Relaxed surfaces of ScBiCa (P4/nmm)

Miller indices refer to the conventional cell with roughly a = 4.6 Å, c = 8.2 Å. A slab's termination, or an adsorbate's site, needn't be the most stable one. Unless it was free, the lattice is the bulk crystal's, which may come from another functional.

A (001) slab (8 Bi, 8 Ca and 8 Sc atoms), relaxed in r2SCAN+rVV10:
24
Lattice="4.5111 0 0 0 4.5111 0 0 0 45.8692" pbc="T T F"
Ca 1.128 1.128 7.578
Bi 3.383 3.383 8.173
Sc 3.383 1.128 10.348
Sc 1.128 3.383 10.348
Bi 1.128 1.128 12.545
Ca 3.383 3.383 13.271
Ca 1.128 1.128 15.863
Bi 3.383 3.383 16.59
Sc 3.383 1.128 18.777
Sc 1.128 3.383 18.777
Bi 1.128 1.128 20.933
Ca 3.383 3.383 21.63
Ca 1.128 1.128 24.239
Bi 3.383 3.383 24.936
Sc 3.383 1.128 27.092
Sc 1.128 3.383 27.092
Bi 1.128 1.128 29.279
Ca 3.383 3.383 30.007
Ca 1.128 1.128 32.598
Bi 3.383 3.383 33.324
Sc 3.383 1.128 35.521
Sc 1.128 3.383 35.521
Bi 1.128 1.128 37.696
Ca 3.383 3.383 38.291

A (111) slab (32 Bi, 32 Ca and 32 Sc atoms), relaxed in r2SCAN+rVV10:
96
Lattice="6.3796 0 0 0 35.8115 0 0 0 25.4035" pbc="T T F"
Bi 3.19 6.934 7.487
Bi 0 15.886 7.483
Bi 3.19 24.84 7.487
Bi 0 33.792 7.483
Ca 0 7.584 7.739
Ca 3.19 16.536 7.732
Ca 0 25.49 7.739
Ca 3.19 34.441 7.732
Sc 1.602 4.476 8.385
Sc 4.777 4.476 8.385
Sc 1.586 13.432 8.387
Sc 4.793 13.432 8.387
Sc 1.602 22.382 8.385
Sc 4.777 22.382 8.385
Sc 1.586 31.338 8.387
Sc 4.793 31.338 8.387
Ca 0 1.112 8.631
Ca 3.19 10.068 8.636
Ca 0 19.018 8.631
Ca 3.19 27.973 8.636
Bi 3.19 1.836 8.766
Bi 0 10.79 8.774
Bi 3.19 19.742 8.766
Bi 0 28.696 8.774
Bi 0 5.903 10.611
Bi 3.19 14.86 10.611
Bi 0 23.809 10.611
Bi 3.19 32.766 10.611
Ca 3.19 6.536 10.763
Ca 0 15.491 10.763
Ca 3.19 24.441 10.763
Ca 0 33.397 10.763
Sc 1.608 3.279 11.183
Sc 4.772 3.279 11.183
Sc 1.583 12.237 11.188
Sc 4.797 12.237 11.188
Sc 1.608 21.185 11.183
Sc 4.772 21.185 11.183
Sc 1.583 30.143 11.188
Sc 4.797 30.143 11.188
Ca 3.19 0.045 11.581
Ca 0 9 11.585
Ca 3.19 17.95 11.581
Ca 0 26.905 11.585
Bi 0 0.699 11.9
Bi 3.19 9.656 11.904
Bi 0 18.605 11.9
Bi 3.19 27.562 11.904
Bi 3.19 4.701 13.5
Bi 0 13.658 13.504
Bi 3.19 22.607 13.5
Bi 0 31.564 13.504
Ca 0 5.358 13.819
Ca 3.19 14.312 13.822
Ca 0 23.263 13.819
Ca 3.19 32.218 13.822
Sc 1.583 2.12 14.215
Sc 4.797 2.12 14.215
Sc 1.608 11.078 14.22
Sc 4.772 11.078 14.22
Sc 1.583 20.026 14.215
Sc 4.797 20.026 14.215
Sc 1.608 28.984 14.22
Sc 4.772 28.984 14.22
Ca 3.19 7.822 14.641
Ca 0 16.772 14.641
Ca 3.19 25.727 14.641
Ca 0 34.678 14.641
Bi 0 8.454 14.793
Bi 3.19 17.403 14.792
Bi 0 26.359 14.793
Bi 3.19 35.309 14.792
Bi 0 3.567 16.63
Bi 3.19 12.521 16.638
Bi 0 21.473 16.63
Bi 3.19 30.427 16.638
Ca 3.19 4.29 16.768
Ca 0 13.245 16.773
Ca 3.19 22.195 16.768
Ca 0 31.15 16.773
Sc 1.586 0.925 17.017
Sc 4.793 0.925 17.017
Sc 1.602 9.881 17.018
Sc 4.777 9.881 17.018
Sc 1.586 18.831 17.017
Sc 4.793 18.831 17.017
Sc 1.602 27.787 17.018
Sc 4.777 27.787 17.018
Ca 0 6.773 17.664
Ca 3.19 15.727 17.672
Ca 0 24.678 17.664
Ca 3.19 33.633 17.672
Bi 3.19 7.423 17.917
Bi 0 16.376 17.921
Bi 3.19 25.329 17.917
Bi 0 34.282 17.921

A (100) slab (24 Bi, 24 Ca and 24 Sc atoms), relaxed in r2SCAN+rVV10:
72
Lattice="4.5111 0 0 0 33.4614 0 0 0 26.2977" pbc="T T F"
Ca 1.128 13.813 7.438
Ca 1.128 30.544 7.438
Bi 1.128 2.109 7.493
Ca 1.128 5.455 7.476
Sc 3.383 8.514 7.55
Bi 1.128 10.478 7.452
Bi 1.128 18.84 7.493
Ca 1.128 22.185 7.476
Sc 3.383 25.245 7.55
Bi 1.128 27.209 7.452
Sc 3.383 0.176 7.561
Sc 3.383 16.906 7.561
Bi 3.383 6.211 9.701
Ca 3.383 11.238 9.709
Bi 3.383 14.591 9.67
Bi 3.383 22.942 9.701
Ca 3.383 27.969 9.709
Bi 3.383 31.322 9.67
Sc 1.128 0.028 9.83
Ca 3.383 2.866 9.76
Sc 1.128 8.418 9.796
Sc 1.128 16.758 9.83
Ca 3.383 19.597 9.76
Sc 1.128 25.149 9.796
Ca 1.128 5.472 11.984
Sc 3.383 8.389 12.01
Ca 1.128 13.848 11.983
Sc 3.383 16.712 12.009
Ca 1.128 22.202 11.984
Sc 3.383 25.12 12.01
Ca 1.128 30.579 11.983
Sc 3.383 33.443 12.009
Bi 1.128 2.166 12.078
Bi 1.128 10.557 12.05
Bi 1.128 18.897 12.078
Bi 1.128 27.288 12.05
Bi 3.383 6.199 14.22
Bi 3.383 14.539 14.248
Bi 3.383 22.93 14.22
Bi 3.383 31.269 14.248
Ca 3.383 2.894 14.314
Sc 1.128 8.384 14.289
Ca 3.383 11.248 14.315
Sc 1.128 16.707 14.288
Ca 3.383 19.624 14.314
Sc 1.128 25.115 14.289
Ca 3.383 27.979 14.315
Sc 1.128 33.438 14.288
Ca 1.128 5.499 16.538
Sc 3.383 8.338 16.467
Sc 3.383 16.678 16.502
Ca 1.128 22.23 16.538
Sc 3.383 25.068 16.467
Sc 3.383 33.408 16.502
Bi 1.128 2.154 16.596
Bi 1.128 10.505 16.627
Ca 1.128 13.858 16.589
Bi 1.128 18.885 16.596
Bi 1.128 27.236 16.627
Ca 1.128 30.588 16.589
Sc 1.128 8.19 18.737
Sc 1.128 16.582 18.748
Sc 1.128 24.92 18.737
Sc 1.128 33.313 18.748
Ca 3.383 2.911 18.822
Bi 3.383 6.256 18.804
Bi 3.383 14.618 18.846
Ca 3.383 19.641 18.822
Bi 3.383 22.987 18.804
Bi 3.383 31.348 18.846
Ca 3.383 11.283 18.86
Ca 3.383 28.014 18.86

A (223) slab (32 Bi, 32 Ca and 32 Sc atoms), relaxed in r2SCAN+rVV10:
96
Lattice="6.3796 0 0 0 38.5481 0 0 0 25.3362" pbc="T T F"
Bi 0 14.015 7.47
Bi 3.19 33.289 7.47
Ca 3.19 8.31 7.744
Ca 0 27.584 7.744
Ca 3.19 14.641 7.849
Ca 0 33.915 7.849
Bi 0 8.898 7.934
Bi 3.19 28.172 7.934
Sc 1.591 11.494 8.033
Sc 4.789 11.494 8.033
Sc 1.599 30.768 8.033
Sc 4.781 30.768 8.033
Bi 0 3.4 8.84
Bi 3.19 22.674 8.84
Ca 0 16.888 9.165
Ca 3.19 36.162 9.165
Ca 3.19 4.005 9.297
Ca 0 23.279 9.297
Bi 3.19 17.581 9.375
Bi 0 36.855 9.375
Sc 1.598 0.902 9.492
Sc 4.781 0.902 9.492
Sc 1.592 20.176 9.492
Sc 4.788 20.176 9.492
Ca 0 6.438 10.188
Ca 3.19 25.712 10.188
Bi 3.19 12.538 10.405
Bi 0 31.812 10.405
Sc 1.617 9.806 10.579
Sc 4.763 9.806 10.579
Sc 1.573 29.08 10.579
Sc 4.807 29.08 10.579
Bi 3.19 7.044 10.692
Ca 0 13.12 10.692
Bi 0 26.319 10.692
Ca 3.19 32.394 10.692
Bi 3.19 1.987 11.906
Ca 3.19 15.418 11.897
Bi 0 21.261 11.906
Ca 0 34.692 11.897
Ca 0 2.611 12.084
Sc 1.633 18.608 12.096
Sc 4.746 18.608 12.096
Ca 3.19 21.885 12.084
Sc 1.557 37.882 12.096
Sc 4.823 37.882 12.096
Bi 0 15.963 12.291
Bi 3.19 35.237 12.291
Bi 0 10.842 13.045
Bi 3.19 30.116 13.045
Sc 1.633 8.197 13.24
Sc 4.746 8.197 13.24
Sc 1.557 27.471 13.24
Sc 4.823 27.471 13.24
Ca 3.19 4.92 13.253
Ca 0 24.194 13.253
Bi 0 5.544 13.431
Ca 3.19 11.387 13.439
Bi 3.19 24.818 13.431
Ca 0 30.661 13.439
Bi 0 0.487 14.644
Ca 0 13.685 14.645
Bi 3.19 19.761 14.644
Ca 3.19 32.959 14.645
Sc 1.617 17 14.757
Sc 4.763 17 14.757
Sc 1.573 36.274 14.757
Sc 4.807 36.274 14.757
Bi 3.19 14.267 14.931
Bi 0 33.541 14.931
Ca 3.19 1.093 15.149
Ca 0 20.367 15.149
Sc 1.592 6.629 15.844
Sc 4.788 6.629 15.844
Sc 1.598 25.903 15.844
Sc 4.781 25.903 15.844
Ca 0 3.526 16.039
Bi 3.19 9.224 15.961
Ca 3.19 22.8 16.039
Bi 0 28.498 15.961
Ca 0 9.917 16.171
Ca 3.19 29.191 16.171
Bi 3.19 4.131 16.496
Bi 0 23.405 16.496
Sc 1.591 15.311 17.303
Sc 4.789 15.311 17.303
Sc 1.599 34.585 17.303
Sc 4.781 34.585 17.303
Bi 0 17.907 17.402
Bi 3.19 37.181 17.402
Ca 3.19 12.164 17.487
Ca 0 31.438 17.487
Ca 3.19 18.495 17.592
Ca 0 37.769 17.592
Bi 0 12.79 17.866
Bi 3.19 32.064 17.866

A (101) slab (24 Bi, 24 Ca and 24 Sc atoms), relaxed in r2SCAN+rVV10 with the first 30 atoms held:
72
Lattice="4.5111 0 0 0 38.0166 0 0 0 26.3318" pbc="T T F"
Sc 3.383 0.431 10.881
Sc 3.383 19.439 10.881
Ca 3.383 6.306 11.486
Ca 3.383 15.8 11.481
Ca 3.383 25.314 11.486
Ca 3.383 34.808 11.481
Ca 1.128 2.936 12.232
Ca 1.128 12.451 12.237
Ca 1.128 21.944 12.232
Ca 1.128 31.459 12.237
Sc 1.128 8.811 12.837
Sc 1.128 27.819 12.837
Sc 1.128 18.369 12.866
Sc 1.128 37.377 12.866
Bi 1.128 5.845 13.8
Bi 1.128 15.371 13.812
Bi 1.128 24.853 13.8
Bi 1.128 34.379 13.812
Bi 3.383 1.256 13.888
Bi 3.383 10.738 13.876
Bi 3.383 20.265 13.888
Bi 3.383 29.746 13.876
Sc 3.383 7.74 14.822
Sc 3.383 26.749 14.822
Sc 3.383 17.298 14.851
Sc 3.383 36.307 14.851
Ca 3.383 4.165 15.457
Ca 3.383 13.659 15.451
Ca 3.383 23.173 15.457
Ca 3.383 32.667 15.451
Ca 3.383 8.485 7.499
Ca 3.383 18.024 7.509
Ca 3.383 27.493 7.499
Ca 3.383 37.032 7.509
Ca 1.128 5.215 8.204
Ca 1.128 14.724 8.233
Ca 1.128 24.224 8.204
Ca 1.128 33.732 8.233
Sc 1.128 1.441 9.024
Sc 1.128 20.45 9.024
Sc 1.128 10.933 9.06
Sc 1.128 29.941 9.06
Bi 3.383 3.414 9.748
Bi 3.383 22.423 9.748
Bi 3.383 12.927 9.777
Bi 3.383 31.935 9.777
Bi 1.128 7.97 9.889
Bi 1.128 17.531 9.872
Bi 1.128 26.979 9.889
Bi 1.128 36.539 9.872
Sc 3.383 9.926 10.893
Sc 3.383 28.934 10.893
Ca 1.128 10.251 16.441
Ca 1.128 29.26 16.441
Ca 1.128 0.758 16.472
Ca 1.128 19.766 16.472
Sc 1.128 6.656 16.776
Sc 1.128 16.159 16.783
Sc 1.128 25.665 16.776
Sc 1.128 35.167 16.783
Bi 1.128 3.75 17.868
Bi 3.383 8.344 17.867
Bi 1.128 13.24 17.858
Bi 3.383 17.835 17.895
Bi 1.128 22.759 17.868
Bi 3.383 27.353 17.867
Bi 1.128 32.248 17.858
Bi 3.383 36.843 17.895
Sc 3.383 5.44 18.628
Sc 3.383 14.923 18.629
Sc 3.383 24.448 18.628
Sc 3.383 33.931 18.629

A (221) slab (32 Bi, 32 Ca and 32 Sc atoms, net moment 3.9 μB), relaxed in r2SCAN+rVV10:
96
Lattice="6.3796 0 0 0 34.0641 0 0 0 29.1316" pbc="T T F"
Sc 1.593 33.37 7.787
Sc 4.787 33.37 7.787
Bi 0 26.968 7.984
Ca 3.19 27.651 8.121
Ca 0 30.207 8.614
Bi 3.19 30.906 8.582
Sc 1.591 24.752 9.326
Sc 4.789 24.752 9.326
Bi 0 1.308 9.45
Bi 3.19 18.246 9.439
Ca 0 18.928 9.587
Ca 3.19 1.959 9.652
Ca 0 4.544 10.074
Ca 3.19 21.504 10.109
Bi 0 22.233 10.129
Bi 3.19 5.225 10.19
Sc 1.605 15.972 10.728
Sc 4.774 15.972 10.728
Sc 1.625 32.838 10.688
Sc 4.754 32.838 10.688
Bi 0 9.42 10.935
Ca 3.19 10.101 11.048
Bi 3.19 26.55 11.27
Ca 0 27.186 11.302
Ca 0 12.702 11.53
Bi 3.19 13.424 11.542
Ca 3.19 29.774 11.719
Bi 0 30.416 11.889
Sc 1.593 7.048 12.039
Sc 4.786 7.048 12.039
Sc 1.582 24.069 12.279
Sc 4.798 24.069 12.279
Bi 3.19 0.677 12.669
Ca 0 1.373 12.742
Bi 0 17.744 12.687
Ca 3.19 18.395 12.741
Ca 3.19 3.919 13.195
Ca 0 20.947 13.193
Bi 0 4.677 13.382
Bi 3.19 21.647 13.399
Sc 1.608 15.25 13.685
Sc 4.772 15.25 13.685
Sc 1.63 32.271 13.748
Sc 4.749 32.271 13.748
Bi 3.19 8.791 14.09
Ca 0 9.56 14.202
Bi 0 25.879 14.316
Ca 3.19 26.596 14.53
Ca 3.19 12.101 14.602
Bi 0 12.818 14.815
Ca 0 29.137 14.93
Bi 3.19 29.906 15.042
Sc 1.63 6.426 15.384
Sc 4.749 6.426 15.384
Sc 1.608 23.447 15.446
Sc 4.772 23.447 15.446
Bi 3.19 17.05 15.732
Bi 0 34.02 15.749
Ca 3.19 0.714 15.937
Ca 0 17.75 15.938
Ca 0 3.26 16.389
Ca 3.19 20.302 16.391
Bi 0 20.953 16.444
Bi 3.19 3.956 16.463
Sc 1.582 14.628 16.852
Sc 4.798 14.628 16.852
Sc 1.593 31.649 17.093
Sc 4.786 31.649 17.093
Bi 0 8.281 17.243
Ca 3.19 8.923 17.413
Bi 3.19 25.273 17.589
Ca 0 25.995 17.601
Ca 0 11.511 17.83
Bi 3.19 12.147 17.862
Ca 3.19 28.596 18.084
Bi 0 29.277 18.197
Sc 1.625 5.859 18.444
Sc 4.754 5.859 18.444
Sc 1.605 22.725 18.404
Sc 4.774 22.725 18.404
Bi 3.19 33.472 18.942
Bi 0 16.464 19.003
Ca 3.19 17.193 19.022
Ca 0 0.089 19.058
Ca 3.19 2.674 19.479
Ca 0 19.769 19.545
Bi 0 3.325 19.682
Bi 3.19 20.452 19.693
Sc 1.591 13.945 19.806
Sc 4.789 13.945 19.806
Ca 0 8.49 20.517
Bi 3.19 7.791 20.55
Ca 3.19 11.046 21.01
Bi 0 11.729 21.147
Sc 1.593 5.327 21.345
Sc 4.787 5.327 21.345

A (223) slab (32 Bi, 32 Ca and 32 Sc atoms, net moment 0.7 μB), relaxed in r2SCAN+rVV10 with the first 48 atoms held:
96
Lattice="6.3796 0 0 0 38.5481 0 0 0 28.0799" pbc="T T F"
Bi 3.19 18.773 11.651
Bi 0 38.047 11.651
Ca 0 12.818 11.92
Sc 1.595 16.08 11.948
Sc 4.785 16.08 11.948
Ca 3.19 32.092 11.92
Sc 1.595 35.354 11.948
Sc 4.785 35.354 11.948
Ca 3.19 0.132 12.013
Ca 0 19.406 12.013
Bi 3.19 13.419 12.263
Bi 0 32.693 12.263
Bi 3.19 8.366 13.048
Bi 0 27.64 13.048
Ca 0 2.379 13.298
Ca 3.19 21.653 13.298
Sc 1.595 5.704 13.363
Sc 4.785 5.704 13.363
Ca 0 8.967 13.391
Sc 1.595 24.978 13.363
Sc 4.785 24.978 13.363
Ca 3.19 28.241 13.391
Bi 3.19 3.012 13.66
Bi 0 22.286 13.66
Bi 0 17.189 14.42
Bi 3.19 36.463 14.42
Ca 3.19 11.234 14.688
Sc 1.595 14.496 14.717
Sc 4.785 14.496 14.717
Ca 0 30.508 14.688
Sc 1.595 33.77 14.717
Sc 4.785 33.77 14.717
Ca 3.19 17.822 14.782
Ca 0 37.096 14.782
Bi 0 11.835 15.032
Bi 3.19 31.109 15.032
Bi 0 6.782 15.817
Bi 3.19 26.056 15.817
Ca 3.19 0.795 16.067
Sc 1.595 4.121 16.132
Sc 4.785 4.121 16.132
Ca 0 20.069 16.067
Sc 1.595 23.395 16.132
Sc 4.785 23.395 16.132
Ca 3.19 7.383 16.16
Ca 0 26.657 16.16
Bi 0 1.428 16.429
Bi 3.19 20.702 16.429
Bi 0 30.758 7.429
Ca 3.19 31.373 7.798
Ca 3.19 24.991 7.876
Bi 0 25.558 7.999
Sc 1.582 28.21 7.981
Sc 4.798 28.21 7.981
Bi 3.19 1.008 8.829
Ca 0 33.637 9.087
Ca 0 1.632 9.169
Sc 1.616 36.974 9.316
Sc 4.763 36.974 9.316
Bi 3.19 34.302 9.364
Bi 0 9.872 10.224
Bi 3.19 29.293 10.364
Ca 3.19 3.925 10.489
Ca 0 23.419 10.5
Ca 3.19 10.483 10.571
Sc 1.589 26.618 10.571
Sc 4.79 26.618 10.571
Ca 0 29.874 10.627
Sc 1.579 7.279 10.709
Sc 4.801 7.279 10.709
Bi 0 4.604 10.767
Bi 3.19 23.928 10.889
Bi 3.19 15.547 17.191
Bi 0 34.871 17.313
Sc 1.579 32.196 17.371
Sc 4.801 32.196 17.371
Ca 0 9.6 17.452
Sc 1.589 12.857 17.509
Sc 4.79 12.857 17.509
Ca 3.19 28.992 17.509
Ca 0 16.056 17.58
Ca 3.19 35.55 17.591
Bi 3.19 10.182 17.716
Bi 0 29.602 17.856
Bi 3.19 5.173 18.716
Sc 1.616 2.501 18.764
Sc 4.763 2.501 18.764
Ca 0 37.843 18.911
Ca 0 5.838 18.993
Bi 3.19 38.467 19.251
Sc 1.582 11.264 20.099
Sc 4.798 11.264 20.099
Bi 0 13.917 20.08
Ca 3.19 14.484 20.204
Ca 3.19 8.102 20.282
Bi 0 8.717 20.651

A (112) slab (40 Bi, 40 Ca and 40 Sc atoms), relaxed in r2SCAN+rVV10:
120
Lattice="6.3796 0 0 0 42.0815 0 0 0 26.1323" pbc="T T F"
Ca 0 4.416 7.586
Ca 0 14.954 7.568
Ca 0 25.457 7.586
Ca 0 35.995 7.568
Bi 3.19 15.487 7.824
Bi 3.19 36.528 7.824
Bi 3.19 4.976 7.909
Bi 3.19 26.017 7.909
Bi 3.19 10.101 7.994
Bi 3.19 20.615 7.957
Bi 3.19 31.142 7.994
Bi 3.19 41.656 7.957
Sc 1.574 7.533 8.177
Sc 4.806 7.533 8.177
Sc 1.574 28.574 8.177
Sc 4.806 28.574 8.177
Sc 1.6 18.041 8.253
Sc 4.779 18.041 8.253
Sc 1.6 39.081 8.253
Sc 4.779 39.081 8.253
Ca 0 0.095 8.457
Ca 0 10.637 8.459
Ca 0 21.136 8.457
Ca 0 31.678 8.459
Ca 3.19 2.287 9.844
Ca 3.19 12.836 9.82
Ca 3.19 23.328 9.844
Ca 3.19 33.877 9.82
Bi 0 2.836 10.376
Bi 0 13.378 10.363
Bi 0 23.877 10.376
Bi 0 34.419 10.363
Sc 1.558 5.549 10.596
Sc 4.821 5.549 10.596
Sc 1.583 16.101 10.56
Sc 4.797 16.101 10.56
Sc 1.558 26.59 10.596
Sc 4.821 26.59 10.596
Sc 1.583 37.142 10.56
Sc 4.797 37.142 10.56
Bi 0 8.274 10.713
Bi 0 18.816 10.731
Bi 0 29.315 10.713
Bi 0 39.856 10.731
Ca 3.19 8.855 11.076
Ca 3.19 19.366 11.072
Ca 3.19 29.896 11.076
Ca 3.19 40.407 11.072
Ca 0 0.438 12.559
Ca 0 10.969 12.551
Ca 0 21.479 12.559
Ca 0 32.01 12.551
Bi 3.19 0.994 12.963
Bi 3.19 11.515 12.962
Sc 1.539 14.165 13.049
Sc 4.841 14.165 13.049
Bi 3.19 22.035 12.963
Bi 3.19 32.556 12.962
Sc 1.539 35.205 13.049
Sc 4.841 35.205 13.049
Sc 1.539 3.62 13.083
Sc 4.841 3.62 13.083
Sc 1.539 24.66 13.083
Sc 4.841 24.66 13.083
Bi 3.19 6.269 13.17
Bi 3.19 16.79 13.17
Bi 3.19 27.31 13.17
Bi 3.19 37.831 13.17
Ca 0 6.815 13.581
Ca 0 17.346 13.573
Ca 0 27.856 13.581
Ca 0 38.387 13.573
Ca 3.19 8.929 15.057
Ca 3.19 19.459 15.061
Ca 3.19 29.97 15.057
Ca 3.19 40.5 15.061
Bi 0 9.51 15.419
Bi 0 20.009 15.401
Bi 0 30.55 15.419
Bi 0 41.05 15.401
Sc 1.558 12.235 15.536
Sc 4.821 12.235 15.536
Sc 1.558 33.276 15.536
Sc 4.821 33.276 15.536
Sc 1.583 1.683 15.572
Sc 4.797 1.683 15.572
Sc 1.583 22.724 15.572
Sc 4.797 22.724 15.572
Bi 0 4.406 15.77
Bi 0 14.948 15.756
Bi 0 25.447 15.77
Bi 0 35.989 15.756
Ca 3.19 4.948 16.313
Ca 3.19 15.497 16.288
Ca 3.19 25.989 16.313
Ca 3.19 36.538 16.288
Ca 0 7.147 17.674
Ca 0 17.689 17.675
Ca 0 28.188 17.674
Ca 0 38.73 17.675
Sc 1.6 20.784 17.879
Sc 4.779 20.784 17.879
Sc 1.6 41.825 17.879
Sc 4.779 41.825 17.879
Sc 1.574 10.251 17.955
Sc 4.806 10.251 17.955
Sc 1.574 31.291 17.955
Sc 4.806 31.291 17.955
Bi 3.19 7.683 18.139
Bi 3.19 28.724 18.139
Bi 3.19 12.808 18.223
Bi 3.19 18.21 18.175
Bi 3.19 33.849 18.223
Bi 3.19 39.251 18.175
Bi 3.19 2.297 18.308
Bi 3.19 23.338 18.308
Ca 0 13.368 18.546
Ca 0 34.409 18.546
Ca 0 2.83 18.564
Ca 0 23.871 18.564

A (201) slab (24 Bi, 24 Ca and 24 Sc atoms), relaxed in r2SCAN+rVV10 with the first 28 atoms held:
72
Lattice="4.5111 0 0 0 34.6564 0 0 0 27.9033" pbc="T T F"
Ca 3.383 3.233 11.682
Ca 3.383 20.561 11.682
Bi 1.128 12.577 11.866
Bi 1.128 29.905 11.866
Sc 1.128 6.051 12.442
Sc 3.383 14.656 12.426
Sc 1.128 23.379 12.442
Sc 3.383 31.985 12.426
Bi 3.383 8.131 13.003
Bi 3.383 25.459 13.003
Ca 1.128 0.146 13.186
Ca 1.128 17.475 13.186
Ca 3.383 11.321 13.863
Ca 3.383 28.649 13.863
Bi 1.128 3.35 14.05
Bi 1.128 20.678 14.05
Sc 3.383 5.464 14.62
Sc 1.128 14.069 14.604
Sc 3.383 22.792 14.62
Sc 1.128 31.397 14.604
Bi 3.383 16.183 15.174
Bi 3.383 33.511 15.174
Ca 1.128 8.212 15.361
Ca 1.128 25.54 15.361
Ca 3.383 2.059 16.038
Ca 3.383 19.387 16.038
Bi 1.128 11.402 16.221
Bi 1.128 28.731 16.221
Bi 1.128 14.168 7.534
Bi 1.128 31.496 7.534
Sc 3.383 15.919 8.061
Sc 3.383 33.248 8.061
Sc 1.128 7.328 8.351
Sc 1.128 24.656 8.351
Bi 3.383 9.157 8.573
Bi 3.383 26.486 8.573
Ca 1.128 1.399 8.763
Ca 1.128 18.727 8.763
Ca 3.383 12.467 9.237
Ca 3.383 29.796 9.237
Bi 1.128 4.562 9.661
Bi 1.128 21.89 9.661
Sc 3.383 6.562 10.349
Sc 3.383 23.89 10.349
Sc 1.128 15.267 10.361
Sc 1.128 32.595 10.361
Bi 3.383 0.066 10.782
Bi 3.383 17.394 10.782
Ca 1.128 9.398 10.988
Ca 1.128 26.726 10.988
Sc 3.383 13.49 16.734
Sc 3.383 30.818 16.734
Sc 1.128 4.834 16.791
Sc 1.128 22.162 16.791
Bi 3.383 6.99 17.323
Bi 3.383 24.318 17.323
Ca 1.128 16.223 17.538
Ca 1.128 33.551 17.538
Ca 3.383 10.173 18.352
Ca 3.383 27.501 18.352
Bi 1.128 2.157 18.58
Bi 1.128 19.485 18.58
Sc 3.383 4.295 18.831
Sc 3.383 21.623 18.831
Sc 1.128 12.952 18.943
Sc 1.128 30.28 18.943
Bi 3.383 14.859 19.529
Bi 3.383 32.187 19.529
Ca 1.128 7.047 19.724
Ca 1.128 24.375 19.724
Ca 3.383 0.605 20.133
Ca 3.383 17.934 20.133

A (201) slab (24 Bi, 24 Ca and 24 Sc atoms), relaxed in r2SCAN+rVV10:
72
Lattice="4.5111 0 0 0 34.6564 0 0 0 28.0707" pbc="T T F"
Sc 1.128 7.349 7.811
Sc 1.128 24.678 7.811
Bi 3.383 9.183 8.024
Bi 3.383 26.511 8.024
Ca 1.128 1.546 8.467
Ca 1.128 18.874 8.467
Ca 3.383 12.376 8.791
Ca 3.383 29.704 8.791
Bi 1.128 4.62 9.108
Bi 1.128 21.948 9.108
Sc 3.383 6.613 9.839
Sc 1.128 15.219 9.798
Sc 3.383 23.941 9.839
Sc 1.128 32.547 9.798
Bi 3.383 0.022 10.035
Bi 3.383 17.35 10.035
Ca 1.128 9.349 10.483
Ca 1.128 26.678 10.483
Ca 3.383 3.283 11.127
Ca 3.383 20.611 11.127
Bi 1.128 12.532 11.171
Bi 1.128 29.86 11.171
Sc 3.383 14.667 11.835
Sc 3.383 31.995 11.835
Sc 1.128 6.031 11.959
Sc 1.128 23.359 11.959
Bi 3.383 8.109 12.532
Bi 3.383 25.438 12.532
Ca 1.128 0.131 12.554
Ca 1.128 17.459 12.554
Ca 3.383 11.316 13.218
Ca 3.383 28.644 13.218
Bi 1.128 3.312 13.493
Bi 1.128 20.64 13.493
Sc 1.128 14.111 13.911
Sc 1.128 31.439 13.911
Sc 3.383 5.422 14.159
Sc 3.383 22.75 14.159
Bi 3.383 16.221 14.578
Bi 3.383 33.55 14.578
Ca 1.128 8.217 14.853
Ca 1.128 25.546 14.853
Ca 3.383 2.074 15.517
Bi 1.128 11.424 15.539
Ca 3.383 19.402 15.517
Bi 1.128 28.752 15.539
Sc 3.383 13.503 16.112
Sc 3.383 30.831 16.112
Sc 1.128 4.866 16.236
Sc 1.128 22.194 16.236
Bi 3.383 7.002 16.9
Ca 1.128 16.25 16.944
Bi 3.383 24.33 16.9
Ca 1.128 33.578 16.944
Ca 3.383 10.184 17.588
Ca 3.383 27.512 17.588
Bi 1.128 2.183 18.035
Bi 1.128 19.511 18.035
Sc 1.128 12.92 18.232
Sc 1.128 30.249 18.232
Sc 3.383 4.314 18.273
Sc 3.383 21.643 18.273
Bi 3.383 14.913 18.963
Bi 3.383 32.241 18.963
Ca 1.128 7.157 19.28
Ca 1.128 24.485 19.28
Ca 3.383 0.659 19.604
Ca 3.383 17.987 19.604
Bi 1.128 10.35 20.046
Bi 1.128 27.678 20.046
Sc 3.383 12.184 20.259
Sc 3.383 29.512 20.259
